Relaxed structures from a DFT study of CH3CH(CH3)NCHCHNH adsorbed on Ni/Si-terminated NiSi(111)

They can include metastable forms and reference structures, such as a clean host or a free molecule. Learned potentials proposed many of the starting structures, and made any amorphous part.

A slab (C5H10N2Ni42Si48), relaxed in rev-vdW-DF2 with the first 51 atoms held:
107
Lattice="12.2077 0 0 -3.6401 9.4845 0 0 0 25" pbc="T T F"
Si 10.925 0.632 6
Si 5.643 3.794 6
Si 0.36 6.955 6
Ni 10.224 2.833 6.214
Ni 4.942 5.995 6.214
Ni -0.341 9.156 6.214
Si 5.426 0.475 6.349
Si 0.144 3.637 6.349
Si 7.069 6.798 6.349
Si 1.746 1.488 6.425
Si 8.671 4.65 6.425
Si 3.389 7.811 6.425
Ni 3.874 2.291 6.56
Ni -1.409 5.453 6.56
Ni 5.516 8.614 6.56
Si 8.455 1.331 6.774
Si 3.172 4.492 6.774
Si -2.11 7.654 6.774
Ni 6.365 2.25 7.511
Ni 1.083 5.412 7.511
Ni 8.008 8.573 7.511
Ni -0.119 1.743 7.78
Ni 6.806 4.905 7.78
Ni 1.523 8.066 7.78
Si 9.998 2.662 8.517
Si 4.716 5.824 8.517
Si -0.567 8.985 8.517
Ni 2.372 1.702 8.731
Ni 9.297 4.863 8.731
Ni 4.015 8.025 8.731
Si 6.102 0.357 8.942
Si 4.499 2.505 8.866
Si 0.82 3.518 8.942
Si -0.783 5.667 8.866
Si 7.745 6.68 8.942
Si 6.142 8.828 8.866
Ni 8.229 1.16 9.077
Ni 2.947 4.321 9.077
Ni -2.336 7.483 9.077
Si 0.603 0.2 9.291
Si 7.528 3.361 9.291
Si 2.246 6.522 9.291
Ni 10.721 1.119 10.028
Ni 5.438 4.28 10.028
Ni 0.156 7.441 10.028
Ni 4.236 0.612 10.296
Ni -1.046 3.773 10.296
Ni 5.879 6.934 10.296
Si 2.147 1.531 11.033
Si 9.072 4.692 11.033
Si 3.789 7.854 11.033
Ni 6.718 0.578 11.245
Ni 1.442 3.701 11.226
Ni 8.341 6.9 11.344
Si 8.861 1.32 11.417
Si 3.579 4.473 11.425
Si -0.089 5.528 11.436
Si -1.727 7.657 11.405
Si 5.157 2.37 11.495
Si 6.85 8.71 11.524
Ni 0.427 0.029 11.622
Ni 7.295 3.158 11.592
Ni 2.048 6.307 11.562
Si 1.389 8.536 11.726
Si -0.363 2.234 11.77
Si 6.595 5.366 11.786
Ni 9.723 3.119 12.539
Ni 4.501 6.27 12.519
Ni -0.74 9.408 12.515
Ni -1.968 5.728 12.787
Ni 3.242 2.548 12.893
Ni 4.962 8.908 12.871
Si 6.552 0.235 13.646
Si 1.224 3.436 13.602
Ni 0.477 5.626 13.681
Si 1.193 0.777 13.833
Ni 5.683 2.447 13.753
Ni 7.55 8.826 13.761
Si 8.336 6.383 13.852
Si -0.938 7.445 13.889
Ni 1.24 8.093 13.881
Ni -0.641 1.985 13.954
Si 7.829 3.127 13.956
Si 4.248 4.367 14.038
Ni 6.463 4.998 14.008
Si 2.613 6.256 13.951
Si 9.484 1.19 14.057
Si 5.883 7.209 14.116
Si 4.136 0.827 14.261
Si -1.17 4.148 14.261
N 8.74 7.711 15.075
C -2.044 8.034 15.361
C 1.838 0.074 15.527
N 3.238 0.453 15.736
H 8.174 7.681 15.932
H -1.725 7.488 16.271
H 1.22 0.478 16.351
H 5.696 1.318 16.705
H 3.73 2.938 16.891
C 3.627 0.78 17.121
H 1.808 9.069 17.053
C 5.129 0.603 17.323
H 2.103 2.344 17.311
C 3.178 2.198 17.494
H 3.102 0.057 17.773
H 5.392 0.79 18.374
H 3.375 2.402 18.557

A slab (C5H10N2Ni42Si48), relaxed in rev-vdW-DF2 with the first 51 atoms held:
107
Lattice="12.2077 0 0 -3.6401 9.4845 0 0 0 25" pbc="T T F"
Si 10.925 0.632 6
Si 5.643 3.794 6
Si 0.36 6.955 6
Ni 10.224 2.833 6.214
Ni 4.942 5.995 6.214
Ni -0.341 9.156 6.214
Si 5.426 0.475 6.349
Si 0.144 3.637 6.349
Si 7.069 6.798 6.349
Si 1.746 1.488 6.425
Si 8.671 4.65 6.425
Si 3.389 7.811 6.425
Ni 3.874 2.291 6.56
Ni -1.409 5.453 6.56
Ni 5.516 8.614 6.56
Si 8.455 1.331 6.774
Si 3.172 4.492 6.774
Si -2.11 7.654 6.774
Ni 6.365 2.25 7.511
Ni 1.083 5.412 7.511
Ni 8.008 8.573 7.511
Ni -0.119 1.743 7.78
Ni 6.806 4.905 7.78
Ni 1.523 8.066 7.78
Si 9.998 2.662 8.517
Si 4.716 5.824 8.517
Si -0.567 8.985 8.517
Ni 2.372 1.702 8.731
Ni 9.297 4.863 8.731
Ni 4.015 8.025 8.731
Si 6.102 0.357 8.942
Si 4.499 2.505 8.866
Si 0.82 3.518 8.942
Si -0.783 5.667 8.866
Si 7.745 6.68 8.942
Si 6.142 8.828 8.866
Ni 8.229 1.16 9.077
Ni 2.947 4.321 9.077
Ni -2.336 7.483 9.077
Si 0.603 0.2 9.291
Si 7.528 3.361 9.291
Si 2.246 6.522 9.291
Ni 10.721 1.119 10.028
Ni 5.438 4.28 10.028
Ni 0.156 7.441 10.028
Ni 4.236 0.612 10.296
Ni -1.046 3.773 10.296
Ni 5.879 6.934 10.296
Si 2.147 1.531 11.033
Si 9.072 4.692 11.033
Si 3.789 7.854 11.033
Ni 6.724 0.55 11.239
Ni 1.452 3.728 11.215
Ni 8.361 6.9 11.25
Si 8.859 1.347 11.407
Si 3.573 4.523 11.409
Si -1.7 7.664 11.417
Si 5.174 2.366 11.454
Si -0.094 5.524 11.497
Si 6.818 8.711 11.451
Ni 0.386 0.014 11.584
Ni 7.32 3.168 11.58
Ni 2.041 6.335 11.579
Si 6.64 5.384 11.727
Si -0.297 2.238 11.789
Si 1.3 8.554 11.787
Ni 9.792 3.133 12.534
Ni -0.817 9.465 12.547
Ni 4.435 6.269 12.682
Ni 3.31 2.617 12.843
Ni 4.931 8.919 12.842
Ni -1.974 5.762 12.855
Si 6.529 0.232 13.63
Si 1.294 3.47 13.618
Ni 5.773 2.482 13.673
Ni 0.489 5.722 13.726
Si 8.235 6.627 13.663
Ni 7.378 8.823 13.673
Ni 6.575 4.963 13.885
Si 0.935 0.067 13.951
Si 9.536 1.217 13.968
Ni -0.486 1.866 13.974
Si 7.907 3.097 13.971
Si 4.386 4.304 13.979
Si 2.567 6.675 14.007
Si -1.109 7.56 14.042
Ni 1.034 8.282 13.982
Si -1.043 4.077 14.243
Si 5.861 7.198 14.204
Si 4.164 0.979 14.251
N 3.853 4.779 15.576
C 3.26 6.068 15.852
N 5.296 7.454 15.968
H 6.812 8.864 16.064
H 3.618 4.056 16.259
H 2.339 5.98 16.445
C 4.108 7.105 16.41
H 8.3 0.5 16.797
C 6.135 8.379 16.791
H 7.565 6.786 17.184
H 3.695 7.693 17.238
C 5.345 9.476 17.494
C 6.987 7.539 17.741
H 9.695 0.742 17.87
H 7.691 8.187 18.282
H 4.771 9.105 18.357
H 6.353 7.016 18.474

A slab (C5H10N2Ni42Si48), relaxed in rev-vdW-DF2 with the first 51 atoms held:
107
Lattice="12.2077 0 0 -3.6401 9.4845 0 0 0 25" pbc="T T F"
Si 10.925 0.632 6
Si 5.643 3.794 6
Si 0.36 6.955 6
Ni 10.224 2.833 6.214
Ni 4.942 5.995 6.214
Ni -0.341 9.156 6.214
Si 5.426 0.475 6.349
Si 0.144 3.637 6.349
Si 7.069 6.798 6.349
Si 1.746 1.488 6.425
Si 8.671 4.65 6.425
Si 3.389 7.811 6.425
Ni 3.874 2.291 6.56
Ni -1.409 5.453 6.56
Ni 5.516 8.614 6.56
Si 8.455 1.331 6.774
Si 3.172 4.492 6.774
Si -2.11 7.654 6.774
Ni 6.365 2.25 7.511
Ni 1.083 5.412 7.511
Ni 8.008 8.573 7.511
Ni -0.119 1.743 7.78
Ni 6.806 4.905 7.78
Ni 1.523 8.066 7.78
Si 9.998 2.662 8.517
Si 4.716 5.824 8.517
Si -0.567 8.985 8.517
Ni 2.372 1.702 8.731
Ni 9.297 4.863 8.731
Ni 4.015 8.025 8.731
Si 6.102 0.357 8.942
Si 4.499 2.505 8.866
Si 0.82 3.518 8.942
Si -0.783 5.667 8.866
Si 7.745 6.68 8.942
Si 6.142 8.828 8.866
Ni 8.229 1.16 9.077
Ni 2.947 4.321 9.077
Ni -2.336 7.483 9.077
Si 0.603 0.2 9.291
Si 7.528 3.361 9.291
Si 2.246 6.522 9.291
Ni 10.721 1.119 10.028
Ni 5.438 4.28 10.028
Ni 0.156 7.441 10.028
Ni 4.236 0.612 10.296
Ni -1.046 3.773 10.296
Ni 5.879 6.934 10.296
Si 2.147 1.531 11.033
Si 9.072 4.692 11.033
Si 3.789 7.854 11.033
Ni 1.432 3.736 11.245
Ni 8.365 6.862 11.23
Ni 6.689 0.581 11.358
Si 8.837 1.324 11.402
Si 3.58 4.471 11.42
Si -1.704 7.619 11.426
Si 6.829 8.686 11.44
Si 5.215 2.404 11.53
Si -0.121 5.529 11.488
Ni 7.359 3.184 11.62
Ni 2.019 6.309 11.594
Ni -3.236 9.463 11.559
Si -0.253 2.21 11.723
Si 6.573 5.392 11.767
Si 1.327 8.509 11.761
Ni 9.827 3.081 12.51
Ni 4.459 6.273 12.523
Ni -0.786 9.414 12.501
Ni 4.949 8.882 12.806
Ni 3.318 2.589 12.873
Ni -2.025 5.708 12.888
Si 8.157 6.571 13.608
Si 1.278 3.379 13.661
Ni 0.424 5.597 13.742
Ni 7.4 8.765 13.678
Ni 6.022 2.451 13.773
Si 4.362 0.854 13.91
Si 9.626 1.115 13.873
Ni -0.391 1.745 13.87
Si 8.121 3.884 13.86
Ni 6.3 5.114 13.95
Si -2.671 9.381 13.947
Si 6.741 0.077 13.972
Si 2.573 6.27 13.954
Ni 1.204 8.12 13.983
Si 4.206 4.358 14.053
Si -1.015 7.51 14.056
Si -1.115 3.986 14.234
Si 5.76 7.279 14.26
N 7.134 1.34 15.295
C 8.583 1.687 15.395
C 8.808 3.219 15.553
N 10.203 3.62 15.698
H 9.016 1.155 16.268
H 8.205 3.627 16.385
H 4.41 0.991 16.497
H 4.978 2.691 16.454
H 10.579 3.666 16.644
C 6.581 1.234 16.709
H 2.465 8.596 16.76
C 5.145 1.703 16.907
H 4.176 8.951 17.108
H 7.209 1.927 17.293
C 3.144 9.304 17.26
H 4.949 1.78 17.989
H 2.932 9.282 18.339
